Relaxed structures: PbI2 on PtSTe

In the stack, the two sheets are strained by up to about 3% to share a cell.

The stack (I18Pb9Pt13S13Te13), relaxed in r2SCAN+rVV10:
66
Lattice="13.6184 0 0 -6.8092 11.7939 0 0 0 24.2573" pbc="T T F"
S 7.855 0.302 7.012
S 4.194 1.207 7.013
S 0.528 2.119 7.007
S 10.475 3.03 7.01
S 6.809 3.932 7.015
S 3.143 4.838 7.014
S -0.525 5.75 7.011
S 9.429 6.655 7.014
S 5.759 7.558 7.013
S 2.091 8.464 7.012
S -1.569 9.374 7.013
S -5.235 10.277 7.008
S 4.71 11.189 7.006
Pt 9.951 0.91 8.205
Pt 6.286 1.814 8.215
Pt 2.621 2.72 8.21
Pt -1.045 3.632 8.205
Pt 8.905 4.538 8.213
Pt 5.237 5.443 8.216
Pt 1.571 6.351 8.214
Pt -2.095 7.259 8.214
Pt 7.855 8.164 8.211
Pt 4.186 9.072 8.208
Pt 0.523 9.979 8.214
Pt -3.141 10.883 8.211
Pt -6.809 11.792 8.198
Te 2.091 0.598 9.631
Te 12.052 1.512 9.621
Te 8.385 2.423 9.642
Te 4.714 3.324 9.648
Te 1.052 4.227 9.639
Te -2.614 5.139 9.642
Te 7.331 6.049 9.648
Te 3.665 6.957 9.646
Te 0.001 7.863 9.648
Te -3.672 8.768 9.644
Te 6.278 9.68 9.629
Te 2.62 10.593 9.636
Te -1.048 11.492 9.647
I 2.584 1.491 13.481
I 7.114 1.478 13.471
I 11.652 1.48 13.493
I 0.306 5.418 13.473
I 4.852 5.411 13.468
I 9.384 5.411 13.47
I -1.956 9.344 13.468
I 2.58 9.334 13.476
I 7.13 9.339 13.483
Pb 0.311 0.169 15.384
Pb 4.852 0.17 15.378
Pb 9.388 0.171 15.381
Pb -1.961 4.104 15.381
Pb 2.581 4.1 15.378
Pb 7.118 4.102 15.376
Pb -4.23 8.033 15.378
Pb 0.309 8.032 15.378
Pb 4.847 8.03 15.379
I 0.31 2.791 17.264
I 4.849 2.791 17.265
I 9.389 2.79 17.265
I -1.959 6.721 17.266
I 2.581 6.723 17.265
I 7.12 6.721 17.265
I -4.231 10.653 17.265
I 0.309 10.654 17.266
I 4.85 10.654 17.264
